Relaxed structures from a DFT study of these cases:
- Fe on Ga's site with added H near the interface of amorphous SiO2 on amorphous InGaZnO4 (model 2)
- Fe on Ga's site near the interface of amorphous SiO2 on amorphous InGaZnO4 (model 2)

They can include metastable forms and reference structures, such as a clean host or a free molecule. Learned potentials proposed many of the starting structures, and made any amorphous part.

A periodic cell (FeGa19HIn20O150Si35Zn20, charge -1, net moment 1 μB), relaxed in r2SCAN:
246
Lattice="11 0 0 0 11 0 0 0 26.7144" pbc="T T T"
In 8.409 5.794 0.124
O 3.504 9.049 0.145
In 10.987 9.021 0.071
Zn 9.021 1.137 0.233
O 6.983 1.453 0.161
Zn 10.716 3.499 0.625
O 7.225 3.965 0.564
O 6.71 6.925 0.756
O 6.81 9.502 0.922
O 9.745 10.527 0.998
Zn 5.927 0.206 1.08
Ga 2.538 10.517 1.108
Zn 2.663 7.558 1.259
O 9.715 7.781 1.285
O 3.969 6.239 1.704
O 4.227 0.023 1.81
O 9.517 2.387 1.765
Zn 2.341 2.543 1.757
O 1.429 9.173 1.816
O 1.01 4.058 2.017
O 9.079 5.306 2.106
O 1.629 0.837 2.158
In 8.484 9.205 2.293
Zn 10.561 0.721 2.447
Zn 10.699 6.553 2.378
In 7.886 3.409 2.601
In 5.728 6.645 2.617
O 1.497 6.831 2.922
O 3.544 3.323 2.966
In 2.847 5.242 3.208
O 6.588 1.949 3.339
O 7.474 7.608 3.481
Ga 4.557 10.232 3.478
O 8.927 10.8 3.544
Ga 1.617 8.583 3.649
O 6.745 5.041 3.654
O 3.521 8.733 3.718
In 0.061 3.621 3.814
O 6.359 10.148 3.768
Ga 8.498 5.948 3.864
Zn 4.81 2.37 4.037
O 0.145 1.636 4.207
Zn 1.919 0.838 4.301
O 9.13 4.044 4.396
O 4.434 6.244 4.449
O 10.088 6.709 4.408
O 3.876 0.597 4.517
Ga 7.348 0.64 4.458
O 0.916 10.021 4.62
Zn 10.095 0.087 5.137
O 1.54 4.658 5.059
Zn 6.866 8.623 5.157
Ga 5.739 5.114 5.353
Ga 3.686 7.693 5.482
O 1.76 7.778 5.533
O 8.656 1.341 5.639
O 4.551 3.634 5.593
O 5.03 8.943 5.988
Ga 2.747 3.613 6.109
O 8.318 9.506 6.091
O 6.218 0.926 6.203
O 2.295 1.813 6.185
In 0.232 6.336 6.162
O 6.637 6.679 6.173
In 9.047 3.248 6.429
O 7.042 4.184 6.412
Ga 1.083 9.489 6.473
In 4.373 10.994 6.517
O 10.979 10.98 6.923
O 9.541 5.33 7.045
O 3.846 6.676 7.076
Zn 7.924 0.38 7.289
Zn 6.157 2.648 7.289
O 2.699 9.874 7.261
Ga 0.879 1.505 7.383
O 10.904 3.062 7.419
Ga 7.736 5.725 7.383
O 10.868 8.314 7.445
Zn 5.508 7.617 7.568
Ga 9.032 8.761 7.576
O 2.696 4.075 7.875
O 8.043 2.248 8.118
O 1.069 6.136 8.245
Ga 2.947 5.869 8.434
O 8.172 7.339 8.411
O 4.477 0.649 8.548
H 5.513 5.892 8.528
Zn 3.381 2.499 8.841
Zn 0.239 4.426 8.797
O 8.428 10.102 8.751
O 5.366 3.178 8.947
O 1.695 1.432 9.023
O 5.445 8.818 8.997
O 7.494 4.924 9.153
In 3.55 9.771 9.183
Ga 0.7 7.863 9.253
O 2.63 7.783 9.634
Fe 5.707 4.925 9.705
Ga 8.618 2.861 9.757
Ga 8.825 6.147 9.874
Zn 9.917 10.649 9.935
O 9.986 1.599 10.035
O 0.592 9.64 9.99
O 3.821 5.447 10.068
O 9.677 4.421 10.224
In 7.096 8.967 10.217
O 10.338 7.192 10.264
In 5.354 1.467 10.395
Ga 0.735 2.063 10.439
O 1.169 3.883 10.724
O 3.637 2.53 10.827
O 7.423 2.218 11.069
O 3.485 10.652 11.05
Ga 3.582 7.147 11.215
O 7.881 7.127 11.167
O 6.15 10.664 11.243
Ga 2.976 4.122 11.433
O 8.794 9.787 11.442
O 5.837 4.795 11.723
O 5.271 7.848 11.768
In 1.569 10.194 11.776
O 0.781 1.135 11.99
Zn 10.741 4.666 11.988
In 7.747 0.475 12.318
O 2.824 5.858 12.339
In 9.639 7.989 12.266
O 2.728 8.45 12.432
Zn 6.869 3.448 12.628
In 4.545 9.696 12.594
In 6.646 6.413 12.742
O 10.773 6.351 12.868
O 2.767 3.485 13.225
Zn 1.427 7.168 13.26
O 0.253 9.148 13.311
O 6.197 1.811 13.372
O 10.45 3.376 13.568
O 8.104 4.583 13.658
In 1.257 2.071 13.752
O 8.118 7.548 13.824
O 2.117 10.912 13.88
O 8.506 0.159 14.111
O 5.401 10.511 14.218
In 3.411 5.127 14.253
O 5.235 6.3 14.406
Si 0.962 10.007 14.538
Si 9.286 3.929 14.593
Si 5.548 1.048 14.66
O 4.109 1.687 15.093
O 2.141 6.561 15.127
O 10.899 0.049 15.172
Si 8.118 7.911 15.404
Si 9.326 10.676 15.365
O 8.581 2.762 15.499
O 1.688 2.725 15.62
O 3.993 8.335 15.615
O 9.183 9.088 15.637
Si 5.258 7.335 15.686
O 1.438 9.017 15.718
O 9.979 4.872 15.764
O 6.566 8.246 15.762
O 6.444 1.286 15.998
Si 2.497 7.859 16.043
Si 3.187 2.536 16.084
O 3.954 4.07 16.163
Si 7.903 1.718 16.53
O 8.47 6.777 16.485
O 8.844 0.422 16.706
O 5.052 6.359 16.968
Si 9.455 5.656 17.08
Si 4.735 4.847 17.409
O 3.147 1.964 17.583
O 2.512 7.606 17.628
O 6.091 4.108 17.773
O 7.811 2.268 18.05
O 8.611 4.752 18.115
O 10.581 6.329 18.053
O 0.746 0.813 18.375
Si 7.455 3.739 18.564
Si 2.028 1.798 18.727
O 3.749 4.806 18.668
O 1.412 3.21 19.215
Si 2.576 7.957 19.197
O 9.898 9.793 19.246
Si 10.861 0.089 19.541
O 3.006 9.484 19.493
Si 10.853 6.595 19.642
O 1.135 7.563 19.797
O 2.919 1.12 19.903
O 3.66 7.058 19.971
Si 3.814 5.471 20.148
O 7.278 3.788 20.164
O 9.914 1.162 20.327
O 0.104 5.167 20.397
O 9.68 7.447 20.396
Si 2.576 10.668 20.517
Si 1.242 4.022 20.607
Si 9.299 9.012 20.582
O 0.976 10.59 20.624
O 5.238 5.277 20.822
O 2.627 4.781 20.992
O 7.706 9.078 20.95
Si 6.459 4.42 21.408
Si 9.4 0.612 21.774
O 0.97 2.91 21.757
O 9.833 10.002 21.815
O 7.778 0.561 21.89
O 3.215 10.592 21.969
Si 7.249 10.034 22.214
O 5.82 3.218 22.275
O 7.352 5.413 22.284
O 5.656 9.9 22.311
O 10.05 1.54 22.92
Si 4.408 10.62 23.035
Si 0.474 2.288 23.163
O 9.637 5.002 23.412
O 8.779 7.405 23.36
O 4.904 1.084 23.49
Si 8.263 5.868 23.538
Si 5.3 2.63 23.664
O 7.857 9.748 23.698
O 1.386 1.23 24.012
O 3.938 3.362 24.21
O 0.491 3.492 24.223
O 0.951 6.012 24.296
O 3.856 9.867 24.338
Si 8.863 8.664 24.381
Si 10.789 4.9 24.515
O 6.463 2.863 24.778
O 3.239 7.32 24.828
O 10.311 9.143 24.833
O 7.577 5.635 24.951
Si 2.061 6.37 25.419
Si 3.996 8.652 25.382
O 5.584 8.352 25.468
Si 1.2 1.264 25.645
Si 3.451 3.516 25.745
O 8.15 8.204 25.79
O 2.744 4.952 25.948
O 10.239 4.904 26.059
O 10.775 1.826 26.174
O 2.368 2.354 26.257
O 1.532 10.807 26.253
Si 6.366 2.918 26.402
O 1.304 7.154 26.608
Si 6.739 8.274 26.567
O 4.753 3.167 26.69

A periodic cell (FeGa19HIn20O150Si35Zn20, charge +3, net moment 3 μB), relaxed in r2SCAN:
246
Lattice="11 0 0 0 11 0 0 0 26.7144" pbc="T T T"
O 4.725 3.109 0.006
In 8.246 5.646 0.003
O 1.281 6.972 0.104
In 10.965 9.135 0.136
Zn 8.945 1.19 0.237
O 6.942 1.38 0.2
O 3.588 9.148 0.159
Zn 10.682 3.454 0.585
O 7.21 3.871 0.589
O 6.643 6.836 0.736
Zn 5.822 0.06 0.92
O 6.787 9.424 0.898
Ga 2.549 10.578 1.119
O 9.683 10.619 1.068
Zn 2.774 7.696 1.214
O 9.885 7.928 1.481
Zn 2.333 2.635 1.686
Zn 10.997 6.329 1.661
O 4.21 0.088 1.849
O 9.518 2.426 1.819
O 3.884 6.295 1.761
O 1.517 9.169 1.826
O 0.946 4.181 1.963
O 1.594 0.908 2.144
O 9.114 5.398 2.055
In 8.483 9.278 2.269
Zn 10.546 0.801 2.475
In 5.695 6.68 2.605
In 7.93 3.492 2.675
O 3.361 3.369 3.095
O 1.197 6.768 3.181
In 2.771 5.35 3.272
O 7.452 7.744 3.369
O 6.601 2.106 3.477
Ga 4.539 10.27 3.509
Ga 1.554 8.546 3.637
O 8.953 10.891 3.604
O 6.814 5.158 3.657
Ga 8.538 6.176 3.663
In 0.119 3.605 3.793
O 3.48 8.769 3.754
O 6.357 10.242 3.768
Zn 4.774 2.458 3.978
Zn 1.923 0.788 4.178
O 0.215 1.641 4.32
O 9.234 4.043 4.435
O 4.431 6.288 4.442
O 3.829 0.661 4.503
Ga 7.308 0.724 4.492
O 0.837 9.975 4.626
O 1.56 4.647 5.145
Zn 6.877 8.759 5.107
Zn 10.084 0.078 5.188
O 9.444 6.756 5.172
Ga 5.79 5.252 5.364
Ga 3.745 7.762 5.501
O 4.677 3.695 5.645
O 1.811 7.793 5.633
O 8.659 1.318 5.715
O 6.649 6.899 5.995
O 4.998 9.103 6.002
O 8.304 9.614 6.15
O 6.19 0.99 6.222
Ga 2.845 3.658 6.165
In 0.351 6.308 6.196
In 4.276 0.15 6.542
O 2.547 1.829 6.466
In 9.141 3.242 6.479
O 7.207 4.471 6.483
Ga 1.098 9.463 6.491
Ga 8.279 6.128 6.603
O 0.012 10.987 6.909
Zn 6.178 2.789 7.07
O 4.054 6.684 7.059
O 9.796 5.192 7.255
O 2.657 9.993 7.325
Zn 7.816 0.368 7.369
Ga 0.991 1.429 7.465
O 10.921 2.894 7.549
Zn 5.673 7.75 7.505
O 10.869 8.349 7.486
Ga 9.047 8.827 7.617
O 2.667 4.158 7.921
O 7.947 2.307 8.111
O 8.222 7.22 8.172
O 1.141 6.183 8.266
H 6.953 4.795 8.368
Ga 3.02 5.983 8.381
O 5.206 3.433 8.6
O 4.497 0.705 8.665
Zn 3.363 2.478 8.741
Zn 0.233 4.445 8.706
O 8.338 10.056 8.832
O 5.45 8.781 9.04
O 1.732 1.403 9.173
In 3.572 9.735 9.197
O 7.003 5.049 9.313
Ga 0.681 7.85 9.262
O 2.618 7.833 9.606
Ga 8.706 6.123 9.703
Ga 8.515 2.709 9.815
O 4.105 5.726 9.882
Fe 5.41 4.349 10.069
O 9.442 4.373 10.142
O 0.489 9.602 10.068
Zn 9.782 10.544 10.078
O 9.865 1.498 10.191
O 10.263 7.123 10.175
In 6.958 8.909 10.423
Ga 0.606 1.974 10.491
In 5.109 1.171 10.655
O 4.047 3.021 10.727
O 1.042 3.807 10.72
O 7.187 2.156 11.037
O 7.85 7.058 11.09
O 3.529 10.661 11.113
Ga 3.683 7.107 11.17
O 6.083 10.546 11.463
Ga 2.7 3.99 11.592
O 8.695 9.722 11.56
O 5.832 4.742 11.763
In 1.57 10.136 11.759
Zn 10.506 4.64 11.872
O 5.304 7.867 11.887
O 0.917 1.128 12.07
In 9.652 7.935 12.198
O 2.928 5.718 12.255
O 2.716 8.306 12.312
In 7.626 0.399 12.49
Zn 6.886 3.37 12.697
O 10.82 6.3 12.716
In 6.702 6.411 12.767
In 4.357 9.594 12.92
Zn 1.458 7.068 13.222
O 2.622 3.354 13.303
O 0.302 9.043 13.294
O 6.096 1.817 13.443
O 8.074 4.724 13.436
O 10.35 3.513 13.57
O 9.051 0.822 13.791
O 8.205 7.541 13.783
O 2.413 10.512 13.803
In 0.932 2.107 13.872
In 3.425 5.015 14.266
O 5.592 10.484 14.271
O 5.266 6.151 14.365
Si 9.164 4.129 14.537
Si 1.114 9.849 14.491
Si 5.565 1.016 14.784
O 0.153 0.071 14.995
Si 9.506 0.029 15.105
O 2.143 6.476 15.064
O 4.099 1.548 15.224
O 8.876 9.56 15.196
Si 8.166 8.125 15.302
O 8.285 3.049 15.36
O 4.015 8.2 15.501
O 1.617 2.579 15.68
O 9.796 5.084 15.696
Si 5.287 7.191 15.651
O 6.591 8.102 15.699
O 1.432 8.894 15.739
O 6.567 1.242 16.04
Si 2.524 7.747 16.033
Si 3.121 2.43 16.148
O 3.856 3.987 16.154
O 9.152 0.814 16.455
Si 7.976 1.915 16.473
O 8.908 7.327 16.472
O 5.067 6.221 16.921
Si 9.366 5.894 17.054
Si 4.63 4.752 17.431
O 2.603 7.519 17.606
O 3.095 1.94 17.661
O 5.897 3.891 17.844
O 8.162 5.151 17.84
O 8.014 2.505 17.966
O 10.521 6.165 18.147
O 0.697 0.788 18.43
Si 7.387 3.89 18.491
O 3.614 4.84 18.651
Si 1.971 1.77 18.808
Si 2.579 7.919 19.183
O 1.366 3.188 19.28
O 9.831 9.78 19.295
O 2.979 9.459 19.44
Si 10.826 0.05 19.598
Si 10.84 6.549 19.703
O 1.119 7.527 19.722
O 2.864 1.083 19.973
O 3.638 7.045 20.016
O 7.361 3.897 20.098
Si 3.775 5.452 20.157
O 9.906 1.129 20.41
O 0.103 5.158 20.508
O 9.69 7.422 20.454
Si 2.545 10.598 20.518
Si 9.285 8.98 20.642
O 0.949 10.494 20.642
Si 1.233 4.003 20.671
O 5.229 5.216 20.743
O 2.631 4.745 21.041
O 7.699 9.016 21.03
Si 6.496 4.456 21.352
Si 9.384 0.574 21.849
O 0.958 2.899 21.827
O 9.819 9.962 21.887
O 7.764 0.507 21.987
O 3.2 10.476 21.964
O 7.374 5.507 22.184
O 5.925 3.264 22.289
Si 7.243 9.974 22.282
O 5.653 9.83 22.369
O 10.025 1.513 22.998
Si 4.398 10.599 23.006
Si 0.443 2.271 23.206
O 4.883 1.091 23.381
O 9.596 4.933 23.438
O 8.876 7.358 23.424
Si 8.248 5.854 23.484
Si 5.328 2.613 23.617
O 7.826 9.665 23.786
O 1.37 1.21 24.049
O 3.963 3.335 24.204
O 0.468 3.468 24.3
O 0.896 6.014 24.405
Si 8.876 8.617 24.435
O 3.861 9.903 24.364
Si 10.747 4.877 24.536
O 6.447 2.774 24.802
O 7.454 5.584 24.843
O 10.293 9.171 24.926
O 3.129 7.364 24.972
O 5.572 8.287 25.448
Si 4 8.677 25.377
Si 2.029 6.308 25.515
Si 1.169 1.248 25.661
Si 3.458 3.469 25.722
O 8.18 8.07 25.849
O 2.762 4.903 25.967
O 10.174 4.907 26.096
O 10.741 1.79 26.218
O 2.349 2.33 26.284
O 1.485 10.79 26.302
Si 6.328 2.835 26.413
Si 6.726 8.189 26.545

A periodic cell (FeGa19HIn20O150Si35Zn20, charge +1, net moment 5 μB), relaxed in r2SCAN:
246
Lattice="11 0 0 0 11 0 0 0 26.7144" pbc="T T T"
In 8.265 5.677 0.035
O 1.299 6.963 0.086
In 10.976 9.116 0.109
Zn 8.959 1.152 0.241
O 6.955 1.378 0.188
O 3.562 9.118 0.15
Zn 10.667 3.434 0.596
O 7.213 3.882 0.57
O 6.637 6.856 0.725
O 6.809 9.446 0.888
Zn 5.876 0.101 1.046
O 9.722 10.584 1.021
Ga 2.536 10.566 1.126
Zn 2.768 7.678 1.246
O 9.854 7.869 1.385
Zn 10.996 6.309 1.65
Zn 2.306 2.611 1.729
O 4.2 0.06 1.844
O 9.495 2.4 1.799
O 3.903 6.28 1.757
O 1.499 9.152 1.814
O 0.93 4.162 1.959
O 9.108 5.376 2.045
O 1.58 0.887 2.137
In 8.513 9.256 2.257
Zn 10.505 0.759 2.5
In 5.705 6.682 2.618
In 7.914 3.466 2.663
O 3.384 3.371 3.075
O 1.218 6.758 3.127
In 2.788 5.342 3.284
O 6.57 2.056 3.389
O 7.474 7.708 3.36
Ga 4.518 10.244 3.515
O 6.797 5.126 3.645
Ga 1.552 8.531 3.644
O 8.905 10.85 3.564
Ga 8.545 6.11 3.692
O 3.477 8.729 3.723
O 6.333 10.23 3.726
In 0.116 3.613 3.813
Zn 4.77 2.427 3.995
Zn 1.891 0.777 4.22
O 0.183 1.644 4.284
O 9.222 4.108 4.406
O 4.425 6.271 4.446
O 3.811 0.646 4.486
Ga 7.318 0.712 4.457
O 0.865 9.974 4.607
O 1.557 4.647 5.14
Zn 6.885 8.765 5.082
Zn 10.036 0.101 5.194
O 9.44 6.767 5.181
Ga 5.78 5.22 5.361
Ga 3.725 7.757 5.505
O 4.668 3.669 5.635
O 1.783 7.759 5.595
O 8.619 1.41 5.65
O 6.633 6.883 5.965
O 5.007 9.085 5.953
O 8.296 9.649 6.127
O 6.164 0.984 6.187
Ga 2.835 3.635 6.164
In 0.327 6.304 6.221
O 2.469 1.818 6.386
In 4.267 0.117 6.516
In 9.113 3.255 6.479
O 7.173 4.454 6.493
Ga 1.069 9.477 6.471
Ga 8.247 6.153 6.613
O 10.998 10.987 6.928
Zn 6.162 2.75 7.129
O 4.032 6.71 7.061
Zn 7.832 0.412 7.309
O 9.739 5.212 7.276
O 2.663 9.904 7.263
Ga 0.952 1.452 7.453
O 10.946 2.967 7.501
Zn 5.681 7.743 7.488
O 10.857 8.339 7.47
Ga 9.04 8.874 7.6
O 2.827 4.166 7.907
O 8.019 2.298 8.125
O 8.196 7.29 8.141
H 7.005 4.789 8.336
O 1.118 6.133 8.263
Ga 3.001 6.003 8.384
O 4.414 0.582 8.586
Zn 3.351 2.504 8.81
Zn 0.105 4.471 8.767
O 8.319 10.095 8.814
O 5.392 3.007 8.856
O 5.426 8.741 9.035
O 1.705 1.433 9.151
O 7.015 5.138 9.248
In 3.545 9.712 9.174
Ga 0.638 7.848 9.253
O 2.552 7.834 9.593
Ga 8.644 6.146 9.673
Ga 8.537 2.723 9.829
O 4.097 5.799 9.876
Fe 5.369 4.436 10.131
O 9.436 4.393 10.15
O 10.227 7.101 10.15
O 0.423 9.587 10.083
Zn 9.747 10.569 10.073
O 9.888 1.508 10.194
In 5.263 1.328 10.381
In 6.926 8.941 10.408
Ga 0.621 1.988 10.507
O 3.891 2.966 10.775
O 0.993 3.823 10.774
O 7.271 2.198 11.106
O 7.827 7.082 11.091
O 3.481 10.657 11.06
Ga 3.656 7.138 11.171
O 6.053 10.662 11.352
Ga 2.655 3.973 11.647
O 8.65 9.735 11.56
In 1.553 10.143 11.734
Zn 10.48 4.679 11.905
O 5.776 4.75 11.942
O 5.292 7.923 11.87
O 0.919 1.139 12.088
In 9.632 7.941 12.175
O 2.899 5.735 12.251
O 2.701 8.32 12.32
In 7.59 0.431 12.48
Zn 6.896 3.414 12.751
O 10.768 6.325 12.781
In 6.681 6.441 12.771
In 4.358 9.703 12.797
Zn 1.436 7.07 13.203
O 0.29 9.08 13.287
O 2.596 3.411 13.391
O 6.178 1.844 13.522
O 8.111 4.758 13.511
O 10.352 3.483 13.6
O 9.01 0.759 13.827
O 8.155 7.603 13.792
O 2.422 10.539 13.8
In 0.95 2.105 13.896
In 3.489 5.08 14.233
O 5.601 10.49 14.222
O 5.272 6.252 14.414
Si 1.125 9.867 14.474
Si 9.186 4.109 14.574
Si 5.603 1.004 14.796
O 0.167 0.086 14.999
Si 9.523 0.006 15.13
O 2.182 6.508 15.064
O 4.143 1.55 15.248
Si 8.168 8.123 15.328
O 8.953 9.521 15.303
O 8.287 3.04 15.406
O 4.023 8.263 15.625
O 1.632 2.517 15.729
Si 5.295 7.261 15.715
O 1.43 8.917 15.736
O 9.861 5.012 15.761
O 6.608 8.159 15.791
Si 2.517 7.771 16.043
O 6.592 1.172 16.08
Si 3.154 2.442 16.145
O 3.875 4.009 16.146
O 9.187 0.806 16.483
Si 7.989 1.882 16.492
O 8.887 7.248 16.462
O 5.088 6.246 16.964
Si 9.398 5.854 17.073
Si 4.651 4.763 17.421
O 2.528 7.505 17.622
O 3.152 1.98 17.678
O 5.922 3.9 17.828
O 8.222 5.108 17.904
O 8.004 2.46 17.996
O 10.549 6.188 18.161
O 0.733 0.798 18.42
Si 7.397 3.858 18.503
O 3.643 4.826 18.656
Si 2.007 1.785 18.794
Si 2.571 7.916 19.186
O 1.382 3.193 19.279
O 9.861 9.785 19.279
O 2.976 9.459 19.433
Si 10.848 0.064 19.58
Si 10.85 6.552 19.719
O 1.133 7.524 19.788
O 2.888 1.088 19.966
O 3.657 7.049 19.996
O 7.338 3.861 20.111
Si 3.788 5.457 20.151
O 9.916 1.139 20.384
O 0.1 5.151 20.515
O 9.691 7.431 20.453
Si 2.558 10.606 20.509
Si 9.298 8.992 20.625
O 0.962 10.517 20.639
Si 1.242 4.005 20.671
O 5.232 5.227 20.765
O 2.633 4.763 21.034
O 7.71 9.039 21.001
Si 6.486 4.434 21.364
Si 9.393 0.587 21.825
O 0.98 2.893 21.82
O 9.83 9.978 21.865
O 3.218 10.472 21.949
O 7.773 0.521 21.957
O 7.375 5.465 22.203
O 5.896 3.24 22.283
Si 7.256 9.987 22.265
O 5.667 9.831 22.357
O 10.033 1.526 22.973
Si 4.405 10.582 23.008
Si 0.456 2.272 23.203
O 4.889 1.071 23.392
O 9.617 4.95 23.433
O 8.837 7.363 23.391
Si 8.253 5.846 23.495
Si 5.323 2.598 23.628
O 7.854 9.688 23.758
O 1.375 1.206 24.04
O 3.958 3.315 24.206
O 0.478 3.472 24.283
O 3.848 9.874 24.344
O 0.918 6.004 24.396
Si 8.88 8.614 24.416
Si 10.76 4.878 24.541
O 6.454 2.771 24.792
O 7.483 5.576 24.863
O 3.156 7.338 24.947
O 10.315 9.126 24.884
O 5.577 8.307 25.439
Si 3.998 8.663 25.38
Si 2.05 6.298 25.51
Si 1.176 1.241 25.659
Si 3.463 3.451 25.733
O 8.166 8.086 25.818
O 2.777 4.891 25.96
O 10.185 4.901 26.092
O 10.746 1.79 26.191
O 2.353 2.32 26.277
O 1.502 10.781 26.28
Si 6.344 2.832 26.41
Si 6.727 8.213 26.544
O 4.739 3.095 26.711

A periodic cell (FeGa19HIn20O150Si35Zn20, charge +2, net moment 2 μB), relaxed in r2SCAN:
246
Lattice="11 0 0 0 11 0 0 0 26.7144" pbc="T T T"
O 4.746 3.1 0
In 8.266 5.666 0.022
O 1.307 6.96 0.101
In 10.979 9.126 0.115
Zn 8.967 1.167 0.238
O 6.96 1.377 0.196
O 3.591 9.135 0.153
Zn 10.683 3.445 0.592
O 7.225 3.875 0.576
O 6.642 6.846 0.727
O 6.804 9.435 0.893
Zn 5.856 0.081 0.988
O 9.721 10.596 1.025
Ga 2.551 10.569 1.119
Zn 2.791 7.687 1.225
O 9.883 7.893 1.425
Zn 2.327 2.619 1.709
Zn 0.012 6.324 1.664
O 9.521 2.414 1.818
O 3.902 6.284 1.766
O 1.528 9.153 1.822
O 4.209 0.078 1.853
O 0.95 4.174 1.963
O 9.119 5.386 2.048
O 1.583 0.894 2.13
In 8.517 9.27 2.255
Zn 10.509 0.764 2.496
In 5.709 6.69 2.614
In 7.927 3.48 2.668
O 3.381 3.363 3.088
O 1.212 6.758 3.182
In 2.786 5.338 3.279
O 6.591 2.079 3.432
O 7.473 7.728 3.359
Ga 4.529 10.263 3.522
Ga 1.584 8.534 3.643
O 8.925 10.854 3.58
O 6.812 5.145 3.651
Ga 8.551 6.145 3.673
O 3.507 8.735 3.741
In 0.117 3.597 3.794
O 6.34 10.238 3.767
Zn 4.778 2.431 3.989
Zn 1.903 0.746 4.162
O 0.216 1.638 4.318
O 9.236 4.083 4.42
O 3.806 0.653 4.506
Ga 7.345 0.713 4.456
O 4.433 6.272 4.453
O 0.899 9.963 4.625
O 1.567 4.63 5.148
Zn 6.887 8.767 5.092
Zn 10.065 0.105 5.204
O 9.456 6.766 5.173
Ga 5.796 5.243 5.363
Ga 3.758 7.746 5.518
O 4.684 3.681 5.644
O 1.83 7.771 5.644
O 8.624 1.383 5.686
O 6.657 6.9 5.975
O 5.001 9.09 6.007
O 6.156 0.989 6.225
Ga 2.853 3.639 6.166
In 0.358 6.306 6.196
O 8.29 9.633 6.158
In 4.27 0.137 6.547
O 2.552 1.82 6.509
In 9.129 3.241 6.477
O 7.201 4.477 6.49
Ga 1.105 9.469 6.49
Ga 8.28 6.137 6.597
O 0.021 10.968 6.94
Zn 6.186 2.779 7.066
O 4.083 6.673 7.083
Zn 7.818 0.387 7.323
O 9.792 5.194 7.252
O 2.671 9.96 7.34
Ga 0.975 1.42 7.48
Zn 5.704 7.751 7.505
O 10.877 8.328 7.478
O 10.916 2.898 7.562
Ga 9.061 8.843 7.604
O 2.732 4.148 7.921
O 7.952 2.307 8.123
O 8.218 7.243 8.153
O 1.155 6.157 8.271
H 6.863 4.894 8.371
Ga 3.041 5.963 8.391
O 4.477 0.691 8.686
Zn 3.355 2.455 8.737
O 5.275 3.357 8.672
Zn 0.175 4.461 8.715
O 8.352 10.066 8.83
O 5.457 8.776 9.047
O 1.709 1.406 9.197
In 3.578 9.718 9.208
O 6.9 5.182 9.304
Ga 0.675 7.819 9.257
O 2.64 7.783 9.619
Ga 8.656 6.144 9.693
Ga 8.502 2.712 9.813
O 4.097 5.665 9.929
Zn 9.815 10.542 10.047
Fe 5.38 4.329 10.087
O 9.388 4.391 10.138
O 0.512 9.576 10.064
O 9.843 1.5 10.234
O 10.247 7.106 10.161
In 6.984 8.951 10.398
Ga 0.586 1.993 10.503
In 5.1 1.193 10.651
O 4.008 3.045 10.729
O 1.001 3.829 10.73
O 7.174 2.183 11.046
O 7.84 7.095 11.093
O 3.53 10.661 11.122
Ga 3.676 7.11 11.19
O 6.096 10.569 11.463
Ga 2.672 4.018 11.581
O 8.721 9.742 11.55
O 5.8 4.751 11.782
In 1.566 10.145 11.764
Zn 10.479 4.69 11.865
O 5.285 7.876 11.895
O 0.913 1.136 12.076
In 9.648 7.935 12.188
O 2.894 5.74 12.266
O 2.702 8.319 12.325
In 7.668 0.441 12.44
Zn 6.85 3.388 12.711
O 10.776 6.312 12.774
In 6.684 6.427 12.754
In 4.355 9.606 12.913
Zn 1.429 7.077 13.219
O 2.601 3.375 13.298
O 0.289 9.07 13.299
O 6.111 1.805 13.448
O 8.052 4.739 13.449
O 10.327 3.516 13.563
O 9.05 0.826 13.801
O 8.173 7.569 13.779
O 2.407 10.53 13.814
In 0.916 2.127 13.868
In 3.415 5.032 14.257
O 5.556 10.477 14.299
O 5.256 6.164 14.375
Si 9.149 4.136 14.532
Si 1.109 9.863 14.496
Si 5.563 1.013 14.783
O 0.149 0.079 15.015
Si 9.502 0.033 15.112
O 2.133 6.48 15.073
O 4.103 1.578 15.213
O 8.869 9.567 15.219
Si 8.153 8.134 15.301
O 8.267 3.057 15.359
O 4.006 8.208 15.522
O 1.61 2.585 15.68
O 9.79 5.072 15.706
Si 5.279 7.201 15.661
O 6.584 8.109 15.726
O 1.426 8.904 15.745
O 6.559 1.239 16.047
Si 2.512 7.751 16.034
Si 3.117 2.444 16.137
O 3.842 4.004 16.156
O 9.146 0.824 16.46
Si 7.966 1.92 16.47
O 8.904 7.325 16.462
O 5.062 6.231 16.934
Si 9.36 5.895 17.049
Si 4.624 4.76 17.429
O 2.583 7.513 17.61
O 3.099 1.944 17.651
O 5.892 3.895 17.835
O 8.156 5.162 17.849
O 8.008 2.512 17.964
O 10.517 6.169 18.143
O 0.703 0.789 18.424
Si 7.379 3.896 18.486
O 3.618 4.837 18.661
Si 1.978 1.771 18.797
Si 2.573 7.916 19.182
O 1.372 3.188 19.275
O 9.842 9.778 19.287
O 2.974 9.457 19.433
Si 10.831 0.052 19.593
Si 10.836 6.546 19.699
O 1.118 7.521 19.733
O 2.873 1.083 19.96
O 3.637 7.046 20.015
O 7.346 3.899 20.093
Si 3.773 5.454 20.164
O 9.907 1.13 20.401
O 9.687 7.422 20.448
O 0.096 5.15 20.5
Si 2.551 10.601 20.511
Si 9.288 8.981 20.635
O 0.955 10.504 20.64
Si 1.23 3.999 20.668
O 5.222 5.22 20.765
O 2.622 4.75 21.042
O 7.703 9.023 21.018
Si 6.491 4.448 21.359
Si 9.387 0.576 21.842
O 0.959 2.888 21.816
O 9.825 9.965 21.875
O 7.768 0.509 21.974
O 3.214 10.474 21.95
O 7.377 5.485 22.194
O 5.922 3.246 22.282
Si 7.251 9.975 22.28
O 5.661 9.823 22.367
O 10.03 1.513 22.99
Si 4.404 10.588 23.006
Si 0.451 2.268 23.204
O 4.892 1.078 23.38
O 9.615 4.945 23.433
O 8.854 7.36 23.403
Si 8.255 5.848 23.49
Si 5.337 2.601 23.62
O 7.847 9.676 23.775
O 1.379 1.209 24.042
O 3.974 3.323 24.204
O 0.48 3.471 24.285
O 0.917 6.008 24.404
Si 8.887 8.612 24.425
O 3.853 9.887 24.351
Si 10.761 4.878 24.538
O 6.463 2.764 24.794
O 7.477 5.574 24.855
O 10.317 9.135 24.895
O 3.153 7.349 24.961
O 5.585 8.302 25.437
Si 4.008 8.67 25.376
Si 2.051 6.299 25.515
Si 1.183 1.244 25.659
Si 3.474 3.457 25.727
O 8.181 8.076 25.834
O 2.783 4.894 25.962
O 10.187 4.902 26.092
O 10.757 1.795 26.203
O 2.365 2.322 26.279
O 1.507 10.783 26.284
Si 6.35 2.83 26.41
Si 6.733 8.202 26.543
